Relaxed surfaces of SbScSe3 (P21/m)

Miller indices refer to the conventional cell with roughly a = 6.7 Å, b = 3.9 Å, c = 10.3 Å, beta = 100.1°. A slab's termination, or an adsorbate's site, needn't be the most stable one. Unless it was free, the lattice is the bulk crystal's, which may come from another functional.

A (10-1) slab (4 Sb, 4 Sc and 12 Se atoms), relaxed in r2SCAN+rVV10:
20
Lattice="3.9253 0 0 0 11.1316 0 0 0 24.9224" pbc="T T F"
Se 2.944 8.135 7.394
Se 0.981 0.816 7.717
Sc 0.981 6.432 8.158
Se 2.944 4.614 8.27
Sb 0.981 9.575 9.233
Sb 2.944 1.742 9.372
Se 0.981 6.954 10.723
Se 2.944 10.568 10.902
Sc 2.944 5.122 10.972
Se 0.981 3.223 11.277
Se 2.944 5.29 13.645
Sc 0.981 3.391 13.95
Se 0.981 9.076 14.021
Se 2.944 1.559 14.199
Sb 0.981 6.771 15.55
Sb 2.944 10.07 15.69
Se 0.981 3.898 16.652
Sc 2.944 2.081 16.764
Se 2.944 7.697 17.206
Se 0.981 0.378 17.529

A (10-1) slab with O added as an adsorbate (1 O, 8 Sb, 8 Sc and 24 Se atoms), relaxed in r2SCAN+rVV10 with the first 26 atoms held:
41
Lattice="7.8505 0 0 0 11.1316 0 0 0 24.9224" pbc="T T F"
Se 2.944 8.135 6.144
Se 6.869 8.135 6.144
Se 0.981 0.816 6.467
Se 4.907 0.816 6.467
Sc 0.981 6.432 6.908
Sc 4.907 6.432 6.908
Se 2.944 4.614 7.02
Se 6.869 4.614 7.02
Sb 0.981 9.575 7.983
Sb 4.907 9.575 7.983
Sb 2.944 1.742 8.122
Sb 6.869 1.742 8.122
Se 0.981 6.954 9.473
Se 4.907 6.954 9.473
Sc 2.944 5.122 9.722
Sc 6.869 5.122 9.722
Se 2.944 10.568 9.652
Se 6.869 10.568 9.652
Se 0.981 3.223 10.027
Se 4.907 3.223 10.027
Se 2.944 5.29 12.395
Se 6.869 5.29 12.395
Sc 0.981 3.391 12.7
Sc 4.907 3.391 12.7
Se 0.981 9.076 12.771
Se 4.907 9.076 12.771
Se 2.92 1.594 13.007
Se 6.893 1.595 13.009
Sb 4.908 6.731 14.235
Sb 0.983 6.657 14.281
Sb 2.906 9.969 14.464
Sb 6.907 9.971 14.467
Se 4.908 3.928 15.39
Se 0.985 4.063 15.399
Sc 2.888 2.093 15.566
Sc 6.926 2.098 15.567
Se 2.94 7.659 15.932
Se 6.874 7.658 15.932
O 0.981 1.31 16.084
Se 4.909 0.535 16.369
Se 0.98 10.631 16.572

A (10-1) slab with O added as an adsorbate (1 O, 8 Sb, 8 Sc and 24 Se atoms), relaxed in r2SCAN+rVV10 with the first 26 atoms held:
41
Lattice="7.8505 0 0 0 11.1316 0 0 0 24.9224" pbc="T T F"
Se 2.944 8.135 6.144
Se 6.869 8.135 6.144
Se 0.981 0.816 6.467
Se 4.907 0.816 6.467
Sc 0.981 6.432 6.908
Sc 4.907 6.432 6.908
Se 2.944 4.614 7.02
Se 6.869 4.614 7.02
Sb 0.981 9.575 7.983
Sb 4.907 9.575 7.983
Sb 2.944 1.742 8.122
Sb 6.869 1.742 8.122
Se 0.981 6.954 9.473
Se 4.907 6.954 9.473
Sc 2.944 5.122 9.722
Sc 6.869 5.122 9.722
Se 2.944 10.568 9.652
Se 6.869 10.568 9.652
Se 0.981 3.223 10.027
Se 4.907 3.223 10.027
Se 2.944 5.29 12.395
Se 6.869 5.29 12.395
Sc 0.981 3.391 12.7
Sc 4.907 3.391 12.7
Se 0.981 9.076 12.771
Se 4.907 9.076 12.771
Se 2.949 1.553 12.955
Se 6.864 1.586 13.083
Sb 0.952 6.831 14.282
Sb 4.921 6.787 14.303
Sb 2.964 9.968 14.259
Sb 6.829 10.246 14.733
Se 1.059 3.873 15.402
Se 4.813 4.034 15.452
Sc 3.023 2.039 15.562
Sc 6.782 2.389 15.578
Se 2.946 7.691 15.921
Se 6.85 7.696 16.001
Se 5.112 0.362 16.375
O 2.001 0.813 16.595
Se 0.25 0.474 16.867

A (10-1) slab with O added as an adsorbate (1 O, 8 Sb, 8 Sc and 24 Se atoms), relaxed in r2SCAN+rVV10 with the first 26 atoms held:
41
Lattice="7.8505 0 0 0 11.1316 0 0 0 24.9224" pbc="T T F"
Se 2.944 8.135 6.144
Se 6.869 8.135 6.144
Se 0.981 0.816 6.467
Se 4.907 0.816 6.467
Sc 0.981 6.432 6.908
Sc 4.907 6.432 6.908
Se 2.944 4.614 7.02
Se 6.869 4.614 7.02
Sb 0.981 9.575 7.983
Sb 4.907 9.575 7.983
Sb 2.944 1.742 8.122
Sb 6.869 1.742 8.122
Se 0.981 6.954 9.473
Se 4.907 6.954 9.473
Sc 2.944 5.122 9.722
Sc 6.869 5.122 9.722
Se 2.944 10.568 9.652
Se 6.869 10.568 9.652
Se 0.981 3.223 10.027
Se 4.907 3.223 10.027
Se 2.944 5.29 12.395
Se 6.869 5.29 12.395
Sc 0.981 3.391 12.7
Sc 4.907 3.391 12.7
Se 0.981 9.076 12.771
Se 4.907 9.076 12.771
Se 2.943 1.563 13.019
Se 6.871 1.581 13.047
Sb 1.009 6.886 14.27
Sb 4.886 6.883 14.277
Sb 6.878 10.063 14.446
Sb 2.948 10.219 14.594
Se 0.984 3.937 15.446
Se 4.919 3.925 15.448
Sc 2.95 2.251 15.564
Sc 6.886 2.267 15.576
Se 6.873 7.733 15.943
Se 2.949 7.712 15.997
O 3.014 0.438 16.113
Se 0.28 0.229 16.786
Se 5.734 0.236 16.836

A (10-1) slab with O added as an adsorbate (1 O, 8 Sb, 8 Sc and 24 Se atoms), relaxed in r2SCAN+rVV10 with the first 26 atoms held:
41
Lattice="7.8505 0 0 0 11.1316 0 0 0 24.9224" pbc="T T F"
Se 2.944 8.135 6.144
Se 6.869 8.135 6.144
Se 0.981 0.816 6.467
Se 4.907 0.816 6.467
Sc 0.981 6.432 6.908
Sc 4.907 6.432 6.908
Se 2.944 4.614 7.02
Se 6.869 4.614 7.02
Sb 0.981 9.575 7.983
Sb 4.907 9.575 7.983
Sb 2.944 1.742 8.122
Sb 6.869 1.742 8.122
Se 0.981 6.954 9.473
Se 4.907 6.954 9.473
Sc 2.944 5.122 9.722
Sc 6.869 5.122 9.722
Se 2.944 10.568 9.652
Se 6.869 10.568 9.652
Se 0.981 3.223 10.027
Se 4.907 3.223 10.027
Se 2.944 5.29 12.395
Se 6.869 5.29 12.395
Sc 0.981 3.391 12.7
Sc 4.907 3.391 12.7
Se 0.981 9.076 12.771
Se 4.907 9.076 12.771
Se 6.868 1.579 12.949
Se 2.932 1.594 13
Sb 4.884 6.784 14.205
Sb 0.949 6.619 14.329
Sb 6.841 9.942 14.394
Sb 2.719 9.97 14.649
Se 4.943 4.014 15.389
Sc 6.737 2.095 15.492
Sc 3.083 2.183 15.518
Se 0.961 3.925 15.462
Se 6.824 7.635 15.915
O 1.064 10.27 15.935
Se 2.935 7.581 15.956
Se 4.885 0.492 16.408
Se 1.008 0.849 16.625

A (10-1) slab with S added as an adsorbate (1 S, 8 Sb, 8 Sc and 24 Se atoms), relaxed in r2SCAN+rVV10 with the first 26 atoms held:
41
Lattice="7.8505 0 0 0 11.1316 0 0 0 24.9224" pbc="T T F"
Se 2.944 8.135 6.144
Se 6.869 8.135 6.144
Se 0.981 0.816 6.467
Se 4.907 0.816 6.467
Sc 0.981 6.432 6.908
Sc 4.907 6.432 6.908
Se 2.944 4.614 7.02
Se 6.869 4.614 7.02
Sb 0.981 9.575 7.983
Sb 4.907 9.575 7.983
Sb 2.944 1.742 8.122
Sb 6.869 1.742 8.122
Se 0.981 6.954 9.473
Se 4.907 6.954 9.473
Sc 2.944 5.122 9.722
Sc 6.869 5.122 9.722
Se 2.944 10.568 9.652
Se 6.869 10.568 9.652
Se 0.981 3.223 10.027
Se 4.907 3.223 10.027
Se 2.944 5.29 12.395
Se 6.869 5.29 12.395
Sc 0.981 3.391 12.7
Sc 4.907 3.391 12.7
Se 0.981 9.076 12.771
Se 4.907 9.076 12.771
Se 2.932 1.602 13.032
Se 6.878 1.598 13.022
Sb 4.903 6.784 14.139
Sb 0.976 6.609 14.287
Sb 6.933 9.921 14.518
Sb 2.849 9.932 14.572
Se 0.972 4.001 15.422
Se 4.911 4.044 15.41
Sc 6.729 2.183 15.549
Sc 3.074 2.207 15.554
Se 2.981 7.57 15.908
Se 6.822 7.576 15.9
Se 4.891 0.498 16.384
S 0.992 10.12 16.59
Se 0.979 1.2 16.918

A (10-1) slab with S added as an adsorbate (1 S, 8 Sb, 8 Sc and 24 Se atoms), relaxed in r2SCAN+rVV10 with the first 26 atoms held:
41
Lattice="7.8505 0 0 0 11.1316 0 0 0 24.9224" pbc="T T F"
Se 2.944 8.135 6.144
Se 6.869 8.135 6.144
Se 0.981 0.816 6.467
Se 4.907 0.816 6.467
Sc 0.981 6.432 6.908
Sc 4.907 6.432 6.908
Se 2.944 4.614 7.02
Se 6.869 4.614 7.02
Sb 0.981 9.575 7.983
Sb 4.907 9.575 7.983
Sb 2.944 1.742 8.122
Sb 6.869 1.742 8.122
Se 0.981 6.954 9.473
Se 4.907 6.954 9.473
Sc 2.944 5.122 9.722
Sc 6.869 5.122 9.722
Se 2.944 10.568 9.652
Se 6.869 10.568 9.652
Se 0.981 3.223 10.027
Se 4.907 3.223 10.027
Se 2.944 5.29 12.395
Se 6.869 5.29 12.395
Sc 0.981 3.391 12.7
Sc 4.907 3.391 12.7
Se 0.981 9.076 12.771
Se 4.907 9.076 12.771
Se 2.942 1.598 13.146
Se 6.876 1.606 13.178
Sb 0.938 6.804 14.283
Sb 2.958 10.004 14.276
Sb 4.888 6.585 14.475
Sb 6.65 10.166 14.477
Se 1.023 4.08 15.274
Se 4.909 3.969 15.527
Sc 2.848 2.198 15.791
Sc 7.02 2.267 15.831
Se 2.917 7.644 15.965
Se 6.827 7.652 15.998
Se 0.997 0.206 16.307
Se 4.986 0.478 16.303
S 1.009 1.912 17.721

A (10-1) slab with S added as an adsorbate (1 S, 8 Sb, 8 Sc and 24 Se atoms), relaxed in r2SCAN+rVV10 with the first 26 atoms held:
41
Lattice="7.8505 0 0 0 11.1316 0 0 0 24.9224" pbc="T T F"
Se 2.944 8.135 6.144
Se 6.869 8.135 6.144
Se 0.981 0.816 6.467
Se 4.907 0.816 6.467
Sc 0.981 6.432 6.908
Sc 4.907 6.432 6.908
Se 2.944 4.614 7.02
Se 6.869 4.614 7.02
Sb 0.981 9.575 7.983
Sb 4.907 9.575 7.983
Sb 2.944 1.742 8.122
Sb 6.869 1.742 8.122
Se 0.981 6.954 9.473
Se 4.907 6.954 9.473
Sc 2.944 5.122 9.722
Sc 6.869 5.122 9.722
Se 2.944 10.568 9.652
Se 6.869 10.568 9.652
Se 0.981 3.223 10.027
Se 4.907 3.223 10.027
Se 2.944 5.29 12.395
Se 6.869 5.29 12.395
Sc 0.981 3.391 12.7
Sc 4.907 3.391 12.7
Se 0.981 9.076 12.771
Se 4.907 9.076 12.771
Se 6.855 1.572 12.985
Se 2.932 1.57 13.077
Sb 0.95 6.825 14.279
Sb 4.854 6.683 14.374
Sb 2.909 10.125 14.381
Sb 6.68 10.062 14.455
Se 0.913 3.959 15.337
Sc 6.855 2.145 15.529
Se 4.917 3.972 15.463
Sc 2.918 2.228 15.754
Se 2.919 7.68 15.953
Se 6.8 7.712 15.964
Se 4.953 0.326 16.212
Se 0.924 0.371 16.43
S 2.009 1.595 17.933

A (10-1) slab with S added as an adsorbate (1 S, 8 Sb, 8 Sc and 24 Se atoms), relaxed in r2SCAN+rVV10 with the first 26 atoms held:
41
Lattice="7.8505 0 0 0 11.1316 0 0 0 24.9224" pbc="T T F"
Se 2.944 8.135 6.144
Se 6.869 8.135 6.144
Se 0.981 0.816 6.467
Se 4.907 0.816 6.467
Sc 0.981 6.432 6.908
Sc 4.907 6.432 6.908
Se 2.944 4.614 7.02
Se 6.869 4.614 7.02
Sb 0.981 9.575 7.983
Sb 4.907 9.575 7.983
Sb 2.944 1.742 8.122
Sb 6.869 1.742 8.122
Se 0.981 6.954 9.473
Se 4.907 6.954 9.473
Sc 2.944 5.122 9.722
Sc 6.869 5.122 9.722
Se 2.944 10.568 9.652
Se 6.869 10.568 9.652
Se 0.981 3.223 10.027
Se 4.907 3.223 10.027
Se 2.944 5.29 12.395
Se 6.869 5.29 12.395
Sc 0.981 3.391 12.7
Sc 4.907 3.391 12.7
Se 0.981 9.076 12.771
Se 4.907 9.076 12.771
Se 2.918 1.631 13.126
Se 6.897 1.632 13.128
Sb 4.907 6.848 14.267
Sb 0.982 6.951 14.321
Sb 2.938 10.152 14.44
Sb 6.884 10.151 14.445
Se 0.997 4.218 15.428
Se 4.913 3.911 15.463
Sc 2.913 2.166 15.772
Sc 6.907 2.166 15.777
Se 2.949 7.766 15.961
Se 6.869 7.761 15.961
Se 0.986 0.126 16.171
Se 4.912 0.417 16.357
S 0.978 3.084 17.332

A (10-1) slab with S added as an adsorbate (1 S, 8 Sb, 8 Sc and 24 Se atoms), relaxed in r2SCAN+rVV10 with the first 26 atoms held:
41
Lattice="7.8505 0 0 0 11.1316 0 0 0 24.9224" pbc="T T F"
Se 2.944 8.135 6.144
Se 6.869 8.135 6.144
Se 0.981 0.816 6.467
Se 4.907 0.816 6.467
Sc 0.981 6.432 6.908
Sc 4.907 6.432 6.908
Se 2.944 4.614 7.02
Se 6.869 4.614 7.02
Sb 0.981 9.575 7.983
Sb 4.907 9.575 7.983
Sb 2.944 1.742 8.122
Sb 6.869 1.742 8.122
Se 0.981 6.954 9.473
Se 4.907 6.954 9.473
Sc 2.944 5.122 9.722
Sc 6.869 5.122 9.722
Se 2.944 10.568 9.652
Se 6.869 10.568 9.652
Se 0.981 3.223 10.027
Se 4.907 3.223 10.027
Se 2.944 5.29 12.395
Se 6.869 5.29 12.395
Sc 0.981 3.391 12.7
Sc 4.907 3.391 12.7
Se 0.981 9.076 12.771
Se 4.907 9.076 12.771
Se 6.852 1.507 12.912
Se 2.935 1.581 12.985
Sb 6.944 9.993 14.278
Sb 4.905 6.92 14.389
Sb 2.795 10.217 14.395
Sb 1.071 6.372 14.811
Se 4.956 3.89 15.386
Sc 6.733 1.912 15.486
Se 0.857 3.793 15.483
Sc 3.031 2.133 15.574
Se 6.902 7.593 15.984
Se 1.031 0.432 16.258
Se 4.811 0.404 16.385
Se 3.58 8.266 16.426
S 2.297 6.534 16.957

A (10-1) slab (8 Sb, 8 Sc and 24 Se atoms), relaxed in r2SCAN+rVV10 with the first 26 atoms held:
40
Lattice="7.8505 0 0 0 11.1316 0 0 0 24.9224" pbc="T T F"
Se 2.944 8.135 6.144
Se 6.869 8.135 6.144
Se 0.981 0.816 6.467
Se 4.907 0.816 6.467
Sc 0.981 6.432 6.908
Sc 4.907 6.432 6.908
Se 2.944 4.614 7.02
Se 6.869 4.614 7.02
Sb 0.981 9.575 7.983
Sb 4.907 9.575 7.983
Sb 2.944 1.742 8.122
Sb 6.869 1.742 8.122
Se 0.981 6.954 9.473
Se 4.907 6.954 9.473
Sc 2.944 5.122 9.722
Sc 6.869 5.122 9.722
Se 2.944 10.568 9.652
Se 6.869 10.568 9.652
Se 0.981 3.223 10.027
Se 4.907 3.223 10.027
Se 2.944 5.29 12.395
Se 6.869 5.29 12.395
Sc 0.981 3.391 12.7
Sc 4.907 3.391 12.7
Se 0.981 9.076 12.771
Se 4.907 9.076 12.771
Se 2.945 1.559 12.94
Se 6.869 1.563 12.964
Sb 0.976 6.756 14.308
Sb 4.906 6.752 14.309
Sb 2.936 10.044 14.404
Sb 6.859 10.083 14.458
Se 0.996 3.912 15.401
Se 4.89 3.912 15.402
Sc 2.943 2.057 15.508
Sc 6.869 2.112 15.528
Se 2.94 7.689 15.952
Se 6.865 7.684 15.961
Se 0.962 0.399 16.28
Se 4.928 0.396 16.281
